Relaxed structures from a DFT study of an adlayer of PhEt on Mo(111)

They can include metastable forms and reference structures, such as a clean host or a free molecule. Learned potentials proposed many of the starting structures, and made any amorphous part.

A slab (C40H50Mo108), relaxed in rev-vdW-DF2 with the first 54 atoms held:
198
Lattice="13.3588 0 0 -6.6794 11.5691 0 0 0 30" pbc="T T F"
Mo 0 2.571 6
Mo 4.453 2.571 6
Mo 8.906 2.571 6
Mo -2.226 6.427 6
Mo 2.227 6.427 6
Mo 6.679 6.427 6
Mo -4.453 10.284 6
Mo 0 10.284 6
Mo 4.453 10.284 6
Mo 2.227 1.286 6.909
Mo 6.679 1.286 6.909
Mo 11.132 1.286 6.909
Mo 0 5.142 6.909
Mo 4.453 5.142 6.909
Mo 8.906 5.142 6.909
Mo -2.226 8.998 6.909
Mo 2.226 8.998 6.909
Mo 6.679 8.998 6.909
Mo 0 0 7.818
Mo 4.453 0 7.818
Mo 8.906 0 7.818
Mo -2.227 3.856 7.818
Mo 2.226 3.856 7.818
Mo 6.679 3.856 7.818
Mo -4.453 7.713 7.818
Mo 0 7.713 7.818
Mo 4.453 7.713 7.818
Mo 0 2.571 8.727
Mo 4.453 2.571 8.727
Mo 8.906 2.571 8.727
Mo -2.226 6.427 8.727
Mo 2.227 6.427 8.727
Mo 6.679 6.427 8.727
Mo -4.453 10.284 8.727
Mo 0 10.284 8.727
Mo 4.453 10.284 8.727
Mo 2.227 1.286 9.636
Mo 6.679 1.286 9.636
Mo 11.132 1.286 9.636
Mo 0 5.142 9.636
Mo 4.453 5.142 9.636
Mo 8.906 5.142 9.636
Mo -2.226 8.998 9.636
Mo 2.226 8.998 9.636
Mo 6.679 8.998 9.636
Mo 0 0 10.545
Mo 4.453 0 10.545
Mo 8.906 0 10.545
Mo -2.227 3.856 10.545
Mo 2.226 3.856 10.545
Mo 6.679 3.856 10.545
Mo -4.453 7.713 10.545
Mo 0 7.713 10.545
Mo 4.453 7.713 10.545
Mo -0.004 2.571 11.454
Mo 4.445 2.571 11.462
Mo 8.91 2.572 11.453
Mo -2.223 6.427 11.466
Mo 2.23 6.43 11.482
Mo 6.67 6.436 11.468
Mo -4.448 10.287 11.459
Mo 0.001 10.279 11.467
Mo 4.451 10.274 11.47
Mo 6.692 1.291 12.339
Mo 2.228 1.286 12.393
Mo 11.121 1.276 12.396
Mo 0.007 5.143 12.406
Mo 4.457 5.146 12.406
Mo 8.897 5.14 12.376
Mo -2.219 8.993 12.368
Mo 2.228 8.996 12.402
Mo 6.673 8.99 12.393
Mo 4.467 0.024 13.316
Mo 8.914 0.007 13.268
Mo 6.669 3.846 13.256
Mo 2.23 3.861 13.292
Mo 11.129 3.851 13.258
Mo -4.45 7.718 13.288
Mo 0.013 7.691 13.313
Mo 4.436 7.711 13.335
Mo 6.673 11.561 13.251
Mo -0.01 2.565 14.147
Mo 4.456 2.585 14.18
Mo 8.908 2.567 14.205
Mo -2.222 6.417 14.231
Mo 2.253 6.422 14.232
Mo 6.656 6.417 14.211
Mo -4.44 10.287 14.207
Mo 0.016 10.285 14.176
Mo 4.433 10.285 14.212
Mo 8.866 5.154 14.998
Mo -2.21 9.008 14.999
Mo 6.698 8.978 15.009
Mo 2.227 1.289 15.099
Mo 6.717 1.311 15.072
Mo 0.004 5.118 15.118
Mo 4.491 5.114 15.057
Mo 2.192 9.039 15.061
Mo 11.14 1.278 15.152
Mo 11.099 3.9 15.726
Mo -4.392 7.724 15.735
Mo -6.654 11.537 15.713
Mo 2.199 3.791 15.797
Mo -0.035 7.737 15.801
Mo -2.26 11.51 15.759
Mo 8.859 0.055 15.886
Mo 6.759 3.824 15.863
Mo 4.455 7.759 16.019
C 6.99 0.645 17.302
C 6.314 1.957 17.339
C 12.482 1.239 17.419
C 11.792 2.531 17.424
H -0.363 11.349 17.449
C 0.583 1.207 17.494
H 5.223 1.915 17.468
C -0.792 3.758 17.498
C 1.377 2.439 17.62
C 0.675 3.704 17.559
H 7.384 6.068 17.621
H 3.924 10.306 17.75
H 3.895 3.685 17.823
H 2.507 6.209 17.839
H -1.402 7.138 17.812
C 3.049 8.312 17.826
H 2.015 8.672 17.831
C 4.126 9.237 17.838
H 10.81 2.547 17.916
C 3.328 6.923 17.891
C 5.463 8.783 17.929
H 11.97 0.441 17.973
C 8.304 0.505 17.989
C 6.996 3.089 17.962
C 4.671 6.475 17.983
C 5.752 7.395 18.032
H 6.285 9.499 17.993
H 0.988 0.38 18.096
H 1.135 4.521 18.129
H -1.255 4.571 18.076
H 4.88 5.412 18.081
H 7.864 7.717 18.101
H -1.454 9.597 18.128
C 7.137 6.901 18.311
H 3.064 1.352 18.38
H 6.34 3.875 18.374
H 1.804 11.067 18.409
C -0.703 7.614 18.524
C 2.492 2.261 18.652
C 8.189 2.839 18.737
C -0.767 8.999 18.735
H -4.734 10.163 18.746
C 8.772 1.598 18.821
C 3.451 3.427 18.809
H 2.958 4.325 19.209
H 0.108 5.743 19.218
C 0.114 6.825 19.346
H 10.655 0.735 19.405
H 8.553 3.656 19.364
H 4.279 3.173 19.489
H 2.019 2.04 19.633
H -3.015 8.687 19.702
C 0.003 9.581 19.743
C 7.306 6.445 19.763
C -4.784 9.904 19.809
C 9.802 1.253 19.876
H 8.323 6.062 19.928
H -0.066 10.655 19.928
H 6.595 5.638 20.005
H 10.808 3.181 20.12
H 6.779 11.053 20.207
C 0.91 7.398 20.346
C -3.806 9.072 20.347
H 9.347 0.49 20.538
H 7.135 7.274 20.466
C 0.84 8.787 20.53
H 2.773 6.39 20.61
C -5.811 10.394 20.62
C 10.325 2.404 20.732
H -2.797 6.279 20.73
H 1.029 4.556 20.791
C 1.844 6.559 21.187
H 9.518 2.881 21.309
H 1.444 9.251 21.314
H 11.074 2.035 21.448
C 1.278 5.211 21.64
C -3.812 8.725 21.705
C -2.865 6.368 21.826
H -1.746 8.212 21.945
C 7.515 10.04 21.97
H 9.528 5.947 22.141
H 2.147 7.147 22.068
H 0.362 5.347 22.235
H 2.011 4.674 22.259
H -2.064 5.75 22.259
C -2.731 7.832 22.267
C -4.85 9.216 22.505
H 6.716 10.414 22.612
H -2.75 7.888 23.367
H -4.877 8.955 23.567

A slab (C48H60Mo108), relaxed in rev-vdW-DF2 with the first 54 atoms held:
216
Lattice="13.3588 0 0 -6.6794 11.5691 0 0 0 30" pbc="T T F"
Mo 0 2.571 6
Mo 4.453 2.571 6
Mo 8.906 2.571 6
Mo -2.226 6.427 6
Mo 2.227 6.427 6
Mo 6.679 6.427 6
Mo -4.453 10.284 6
Mo 0 10.284 6
Mo 4.453 10.284 6
Mo 2.227 1.286 6.909
Mo 6.679 1.286 6.909
Mo 11.132 1.286 6.909
Mo 0 5.142 6.909
Mo 4.453 5.142 6.909
Mo 8.906 5.142 6.909
Mo -2.226 8.998 6.909
Mo 2.226 8.998 6.909
Mo 6.679 8.998 6.909
Mo 0 0 7.818
Mo 4.453 0 7.818
Mo 8.906 0 7.818
Mo -2.227 3.856 7.818
Mo 2.226 3.856 7.818
Mo 6.679 3.856 7.818
Mo -4.453 7.713 7.818
Mo 0 7.713 7.818
Mo 4.453 7.713 7.818
Mo 0 2.571 8.727
Mo 4.453 2.571 8.727
Mo 8.906 2.571 8.727
Mo -2.226 6.427 8.727
Mo 2.227 6.427 8.727
Mo 6.679 6.427 8.727
Mo -4.453 10.284 8.727
Mo 0 10.284 8.727
Mo 4.453 10.284 8.727
Mo 2.227 1.286 9.636
Mo 6.679 1.286 9.636
Mo 11.132 1.286 9.636
Mo 0 5.142 9.636
Mo 4.453 5.142 9.636
Mo 8.906 5.142 9.636
Mo -2.226 8.998 9.636
Mo 2.226 8.998 9.636
Mo 6.679 8.998 9.636
Mo 0 0 10.545
Mo 4.453 0 10.545
Mo 8.906 0 10.545
Mo -2.227 3.856 10.545
Mo 2.226 3.856 10.545
Mo 6.679 3.856 10.545
Mo -4.453 7.713 10.545
Mo 0 7.713 10.545
Mo 4.453 7.713 10.545
Mo 0 2.572 11.456
Mo 4.453 2.572 11.456
Mo 8.906 2.572 11.456
Mo -2.226 6.437 11.472
Mo 2.227 6.437 11.472
Mo 6.68 6.437 11.472
Mo -4.455 10.276 11.468
Mo -0.002 10.276 11.468
Mo 4.451 10.276 11.468
Mo 2.232 1.276 12.322
Mo 6.685 1.276 12.322
Mo 11.138 1.276 12.322
Mo 0.004 5.146 12.39
Mo 4.457 5.146 12.39
Mo 8.91 5.146 12.39
Mo -2.233 8.995 12.393
Mo 2.22 8.995 12.393
Mo 6.673 8.995 12.393
Mo 0.006 0.005 13.261
Mo 4.459 0.005 13.261
Mo 8.912 0.005 13.261
Mo -2.22 3.857 13.263
Mo 2.233 3.857 13.264
Mo 6.686 3.856 13.264
Mo -0.004 7.706 13.306
Mo 4.448 7.706 13.306
Mo 8.902 7.707 13.306
Mo 0.011 2.574 14.155
Mo 4.464 2.574 14.156
Mo 8.916 2.574 14.155
Mo -2.225 6.404 14.243
Mo 2.228 6.404 14.243
Mo 6.681 6.404 14.243
Mo -4.471 10.27 14.179
Mo -0.018 10.27 14.179
Mo 4.435 10.27 14.179
Mo 2.25 1.294 15.011
Mo 6.703 1.294 15.011
Mo 11.156 1.294 15.01
Mo -2.248 9.04 15.047
Mo 2.205 9.04 15.047
Mo 6.658 9.04 15.047
Mo 0.02 5.119 15.052
Mo 4.473 5.119 15.052
Mo 8.926 5.119 15.052
Mo 0 7.707 15.812
Mo 4.453 7.707 15.812
Mo 8.906 7.707 15.812
Mo -2.143 3.833 15.855
Mo 2.31 3.834 15.855
Mo 6.764 3.833 15.855
Mo -2.313 11.538 15.921
Mo 2.141 11.537 15.92
Mo 6.593 11.538 15.92
C 2.244 0.584 17.174
C 6.697 0.583 17.174
C 11.148 0.582 17.173
C 1.735 1.975 17.171
C 6.19 1.975 17.172
C 10.641 1.974 17.17
H 0.645 2.073 17.208
H 5.101 2.075 17.21
H 9.551 2.074 17.207
H -5.207 11.329 17.288
H -0.755 11.33 17.29
H 3.696 11.329 17.288
H -1.412 6.929 17.476
H 3.042 6.934 17.476
H 7.49 6.935 17.475
C 7.859 0.248 18.004
C 12.31 0.248 18.003
C 3.406 0.25 18.005
C 2.461 2.994 17.951
C 6.919 2.993 17.952
C 11.367 2.993 17.951
H 1.839 3.844 18.298
H 6.299 3.845 18.298
H 10.746 3.843 18.298
C -0.709 7.3 18.255
C 3.746 7.302 18.257
C 8.194 7.303 18.255
H -1.556 9.286 18.276
H 2.906 9.29 18.28
H 7.353 9.292 18.278
H -3.222 10.771 18.336
H 1.23 10.768 18.334
H 5.681 10.768 18.333
H 0.194 5.361 18.519
H 4.642 5.359 18.518
H 9.093 5.361 18.515
C -0.845 8.605 18.75
C 3.615 8.607 18.754
C 8.062 8.608 18.751
C -1.006 2.539 18.889
C 3.447 2.542 18.889
C 7.903 2.539 18.891
C 0.141 6.386 18.901
C 4.593 6.383 18.901
C 9.043 6.386 18.898
C -0.576 1.231 18.958
C 3.878 1.234 18.959
C 8.332 1.23 18.959
H 1.309 0.423 19.564
H 5.765 0.432 19.567
H 10.217 0.421 19.567
H -0.646 3.258 19.63
H 3.807 3.262 19.63
H 8.264 3.257 19.632
C -4.544 8.998 19.861
C -0.094 8.998 19.86
C 4.367 8.995 19.865
C 0.36 0.737 20.034
C 4.815 0.743 20.035
C 9.267 0.735 20.036
C -3.576 6.765 20.023
C 0.879 6.768 20.025
C 5.331 6.76 20.027
H -2.475 4.926 20.14
H 1.986 4.932 20.146
H 6.417 4.913 20.151
H -4.636 10.011 20.256
H -0.19 10.012 20.254
H 4.275 10.008 20.26
C -3.693 8.086 20.484
C 0.759 8.089 20.484
C 5.215 8.081 20.488
H -2.298 11.385 20.46
H 2.152 11.378 20.46
H 6.604 11.381 20.46
H 1.208 2.601 20.777
H 5.657 2.608 20.78
H 10.115 2.597 20.782
C -2.722 5.785 20.785
C 1.733 5.79 20.791
C 6.184 5.779 20.79
H -1.766 6.268 21.044
H 7.147 6.256 21.036
H 2.686 6.274 21.056
C 0.679 1.715 21.159
C 5.13 1.721 21.161
C 9.586 1.711 21.162
H -3.107 8.399 21.353
H 1.343 8.405 21.354
H 5.801 8.393 21.358
H 8.674 2.049 21.68
H -0.232 2.053 21.677
H 4.217 2.057 21.678
H 0.106 4.763 21.833
H 9.015 4.762 21.839
H 1.336 1.239 21.904
H 5.787 1.246 21.907
H 10.241 1.234 21.907
H 4.562 4.783 21.868
C 1.044 5.288 22.068
C 5.509 5.3 22.083
C 9.955 5.288 22.067
H 1.693 4.591 22.619
H 6.16 4.601 22.631
H 10.607 4.591 22.616
H 0.799 6.128 22.737
H 5.285 6.149 22.746
H 9.715 6.128 22.736

A slab (C48H60Mo108), relaxed in rev-vdW-DF2 with the first 54 atoms held:
216
Lattice="13.3588 0 0 -6.6794 11.5691 0 0 0 30" pbc="T T F"
Mo 0 2.571 6
Mo 4.453 2.571 6
Mo 8.906 2.571 6
Mo -2.226 6.427 6
Mo 2.227 6.427 6
Mo 6.679 6.427 6
Mo -4.453 10.284 6
Mo 0 10.284 6
Mo 4.453 10.284 6
Mo 2.227 1.286 6.909
Mo 6.679 1.286 6.909
Mo 11.132 1.286 6.909
Mo 0 5.142 6.909
Mo 4.453 5.142 6.909
Mo 8.906 5.142 6.909
Mo -2.226 8.998 6.909
Mo 2.226 8.998 6.909
Mo 6.679 8.998 6.909
Mo 0 0 7.818
Mo 4.453 0 7.818
Mo 8.906 0 7.818
Mo -2.227 3.856 7.818
Mo 2.226 3.856 7.818
Mo 6.679 3.856 7.818
Mo -4.453 7.713 7.818
Mo 0 7.713 7.818
Mo 4.453 7.713 7.818
Mo 0 2.571 8.727
Mo 4.453 2.571 8.727
Mo 8.906 2.571 8.727
Mo -2.226 6.427 8.727
Mo 2.227 6.427 8.727
Mo 6.679 6.427 8.727
Mo -4.453 10.284 8.727
Mo 0 10.284 8.727
Mo 4.453 10.284 8.727
Mo 2.227 1.286 9.636
Mo 6.679 1.286 9.636
Mo 11.132 1.286 9.636
Mo 0 5.142 9.636
Mo 4.453 5.142 9.636
Mo 8.906 5.142 9.636
Mo -2.226 8.998 9.636
Mo 2.226 8.998 9.636
Mo 6.679 8.998 9.636
Mo 0 0 10.545
Mo 4.453 0 10.545
Mo 8.906 0 10.545
Mo -2.227 3.856 10.545
Mo 2.226 3.856 10.545
Mo 6.679 3.856 10.545
Mo -4.453 7.713 10.545
Mo 0 7.713 10.545
Mo 4.453 7.713 10.545
Mo 0 2.573 11.457
Mo 4.453 2.572 11.455
Mo 8.908 2.572 11.457
Mo -2.225 6.436 11.473
Mo 2.227 6.437 11.472
Mo 6.679 6.437 11.471
Mo -4.454 10.277 11.467
Mo -0.001 10.275 11.468
Mo 4.452 10.276 11.468
Mo 2.233 1.275 12.321
Mo 6.686 1.275 12.322
Mo 11.139 1.276 12.324
Mo 0.005 5.146 12.391
Mo 4.456 5.146 12.389
Mo 8.911 5.144 12.393
Mo -2.232 8.995 12.392
Mo 2.22 8.995 12.394
Mo 6.672 8.995 12.39
Mo 0.006 0.006 13.261
Mo 4.46 0.005 13.261
Mo 8.914 0.006 13.263
Mo -2.217 3.857 13.268
Mo 2.234 3.856 13.264
Mo 6.685 3.856 13.259
Mo -0.004 7.706 13.307
Mo 4.448 7.707 13.306
Mo 8.902 7.707 13.299
Mo 0.012 2.573 14.156
Mo 4.464 2.573 14.153
Mo 8.919 2.572 14.16
Mo -2.225 6.404 14.242
Mo 2.228 6.403 14.244
Mo 6.681 6.404 14.24
Mo -4.469 10.268 14.176
Mo -0.015 10.271 14.181
Mo 4.435 10.27 14.18
Mo 2.253 1.291 15.011
Mo 6.706 1.292 15.01
Mo 11.158 1.296 15.015
Mo 4.472 5.12 15.05
Mo 8.925 5.116 15.049
Mo -2.248 9.04 15.046
Mo 2.206 9.04 15.049
Mo 6.66 9.039 15.044
Mo 0.024 5.12 15.055
Mo 6.754 3.832 15.847
Mo 0 7.705 15.813
Mo 4.45 7.707 15.811
Mo 8.898 7.714 15.808
Mo -2.131 3.831 15.862
Mo 2.314 3.832 15.856
Mo -2.314 11.536 15.92
Mo 2.146 11.542 15.926
Mo 6.601 11.529 15.919
C 2.245 0.58 17.173
C 6.723 0.588 17.183
C 11.162 0.581 17.175
C 1.741 1.972 17.172
H 5.098 2.048 17.204
C 6.189 1.969 17.165
C 10.674 1.98 17.189
H 0.652 2.075 17.206
H 9.586 2.091 17.236
H -5.208 11.326 17.286
H -0.716 11.325 17.285
H 3.699 11.338 17.293
H 7.379 7.092 17.425
H 3.028 6.935 17.492
H -1.45 7.025 17.502
C 6.895 3.008 17.94
C 3.403 0.239 18.007
C 12.323 0.222 17.997
C 7.89 0.283 18.017
C 2.471 2.989 17.951
C 11.421 2.981 17.973
H 8.853 5.226 18.155
C 8.171 7.274 18.186
H 1.854 3.844 18.295
H 6.254 3.847 18.28
H 10.821 3.842 18.333
C 3.738 7.302 18.265
C -0.717 7.352 18.272
H 2.921 9.299 18.27
H -1.417 9.394 18.271
H 5.689 10.736 18.306
H -3.231 10.759 18.338
H 1.284 10.808 18.355
H 4.619 5.354 18.54
H 7.597 9.332 18.506
H 0.046 5.355 18.558
C 8.943 6.196 18.653
C 3.627 8.614 18.746
C -0.75 8.671 18.747
C 8.232 8.51 18.849
C -0.958 2.502 18.906
C 3.455 2.532 18.889
C 7.887 2.582 18.884
C 0.068 6.386 18.925
C 4.582 6.383 18.912
C -0.547 1.185 18.963
C 3.881 1.222 18.959
C 8.345 1.284 18.962
H 1.312 0.304 19.568
H 5.772 0.424 19.562
H 10.249 0.527 19.584
H 3.819 3.251 19.629
H 8.229 3.313 19.621
H -0.588 3.206 19.656
C -3.576 6.368 19.75
C 0.046 9.026 19.839
C 4.395 9.009 19.844
C 0.375 0.657 20.037
C 4.82 0.729 20.033
C 9.292 0.829 20.046
C 0.849 6.733 20.033
C 5.341 6.767 20.023
C -4.29 8.664 19.954
H 6.406 4.91 20.145
H -2.97 5.529 20.11
H 1.84 4.832 20.166
H 0.026 10.05 20.22
H 4.315 10.028 20.228
C -3.508 7.597 20.422
C 0.839 8.068 20.466
C 5.243 8.095 20.468
H -4.255 9.625 20.478
H 6.587 11.317 20.464
H -2.287 11.366 20.454
H 2.199 11.471 20.491
H 1.281 2.493 20.78
H 5.657 2.593 20.788
H 10.09 2.73 20.761
C 1.628 5.702 20.808
C 6.2 5.786 20.779
H 7.175 6.251 20.999
H 2.604 6.127 21.098
C 0.73 1.622 21.163
C 5.132 1.703 21.164
C 9.588 1.834 21.156
H 1.459 8.353 21.322
H 5.842 8.413 21.327
H -1.725 7.193 21.536
H -0.168 1.984 21.687
H 4.218 2.034 21.681
H 8.668 2.154 21.672
C -2.678 7.731 21.67
H -0.093 4.791 21.8
H -2.422 8.791 21.835
H 1.376 1.124 21.903
H 5.789 1.226 21.907
H 10.259 1.387 21.905
H 4.589 4.82 21.9
C 0.876 5.243 22.065
C 5.547 5.327 22.091
H 1.457 4.495 22.625
H 6.201 4.626 22.631
H 0.676 6.093 22.735
H 9.704 6.113 22.766
H 5.347 6.185 22.752
C -3.411 7.178 22.902
H -4.355 7.717 23.072
H -2.793 7.274 23.806
